Relaxed structures from a DFT study of Sn on Co's site in CoSi (P213)

They can include metastable forms and reference structures, such as a clean host or a free molecule. Learned potentials proposed many of the starting structures, and made any amorphous part.

A periodic cell (Co63Si64Sn), relaxed in PBEsol:
128
Lattice="0 8.7707 8.7707 8.7707 0 8.7707 8.7707 8.7707 0" pbc="T T T"
Co 5.026 5.035 0.644
Sn 0.673 0.676 0.674
Co 3.77 2.877 1.548
Co 8.131 7.274 1.516
Co 5.935 3.753 2.838
Co 10.326 8.196 2.769
Co 1.546 3.774 2.876
Si 5.067 5.894 2.884
Co 5.895 8.104 2.866
Si 9.454 10.408 3.132
Si 3.708 3.711 3.71
Co 7.221 5.948 3.731
Si 8.075 8.097 3.693
Co 2.874 1.549 3.772
Co 2.836 5.938 3.751
Co 7.198 10.325 3.759
Co 5.031 0.645 5.027
Co 0.642 5.029 5.033
Co 5.03 5.033 5.032
Co 9.405 5.039 5.022
Co 5.02 9.408 5.038
Si 5.891 2.885 5.069
Si 5.883 7.26 5.082
Si 10.271 7.259 5.075
Co 9.41 9.387 5.074
Si 10.308 11.671 5.123
Co 3.75 2.839 5.937
Co 8.1 2.868 5.896
Si 2.882 5.071 5.892
Si 7.256 5.083 5.885
Co 3.729 7.224 5.946
Co 8.119 7.222 5.931
Co 12.506 7.213 5.93
Si 7.253 9.452 5.905
Si 11.662 9.452 5.909
Co 8.129 11.598 5.932
Co 5.945 3.732 7.223
Co 10.322 3.761 7.2
Co 5.929 8.122 7.22
Co 10.318 8.125 7.22
Co 14.665 8.132 7.19
Co 5.928 12.509 7.211
Co 10.32 12.509 7.233
Si 5.08 5.887 7.258
Si 9.449 5.906 7.255
Co 1.514 8.134 7.272
Si 5.073 10.274 7.257
Si 9.452 10.274 7.276
Si 13.842 10.284 7.256
Si 9.444 14.639 7.266
Co 7.272 1.516 8.132
Si 8.094 3.694 8.077
Co 2.865 5.898 8.102
Co 7.219 5.932 8.12
Co 11.595 5.933 8.131
Si 3.691 8.079 8.096
Si 8.079 8.082 8.081
Si 12.451 8.076 8.078
Co 7.219 10.321 8.123
Co 11.603 10.323 8.128
Si 8.077 12.454 8.074
Si 12.477 12.458 8.079
Co 7.188 14.668 8.13
Co 2.766 10.329 8.196
Co 5.036 5.023 9.407
Co 9.384 5.076 9.412
Si 14.636 7.268 9.446
Co 5.072 9.414 9.385
Co 9.409 9.412 9.41
Co 13.757 9.427 9.393
Si 14.661 11.655 9.432
Co 9.39 13.76 9.425
Si 10.404 3.133 9.456
Si 5.903 7.256 9.45
Si 10.271 7.277 9.454
Si 10.274 11.635 9.457
Si 5.907 11.665 9.451
Si 10.341 15.798 9.498
Co 8.192 2.771 10.328
Si 7.256 5.077 10.272
Si 11.668 5.124 10.309
Co 3.757 7.202 10.323
Co 8.121 7.222 10.32
Co 12.506 7.234 10.321
Si 7.274 9.455 10.272
Si 11.632 9.458 10.276
Si 15.795 9.5 10.343
Co 8.126 11.606 10.322
Co 12.516 11.598 10.317
Si 7.254 13.845 10.282
Si 11.682 13.797 10.282
Si 3.129 9.458 10.406
Co 5.93 8.132 11.596
Co 10.32 8.129 11.604
Si 9.455 10.277 11.634
Co 10.315 12.519 11.596
Co 14.713 12.504 11.588
Si 13.844 14.653 11.646
Si 9.449 5.911 11.663
Si 5.121 10.311 11.67
Si 13.794 10.284 11.683
Si 9.431 14.664 11.654
Co 7.209 5.932 12.508
Si 8.073 8.08 12.452
Si 12.455 8.081 12.479
Co 7.231 10.323 12.508
Co 11.594 10.319 12.517
Si 8.078 12.48 12.457
Si 12.465 12.468 12.466
Si 16.829 12.497 12.481
Co 11.587 14.716 12.502
Si 12.479 16.833 12.495
Si 10.281 7.258 13.843
Co 9.424 9.394 13.759
Si 14.65 11.648 13.846
Si 10.281 11.685 13.796
Co 13.787 13.79 13.788
Si 14.65 16.028 13.825
Si 7.265 9.447 14.638
Co 8.128 7.192 14.666
Si 11.652 9.434 14.662
Co 12.501 11.59 14.715
Si 11.645 13.848 14.651
Si 16.025 13.827 14.651
Si 9.497 10.345 15.796
Si 13.824 14.653 16.027
Si 16.744 16.747 16.745
Si 12.494 12.482 16.831
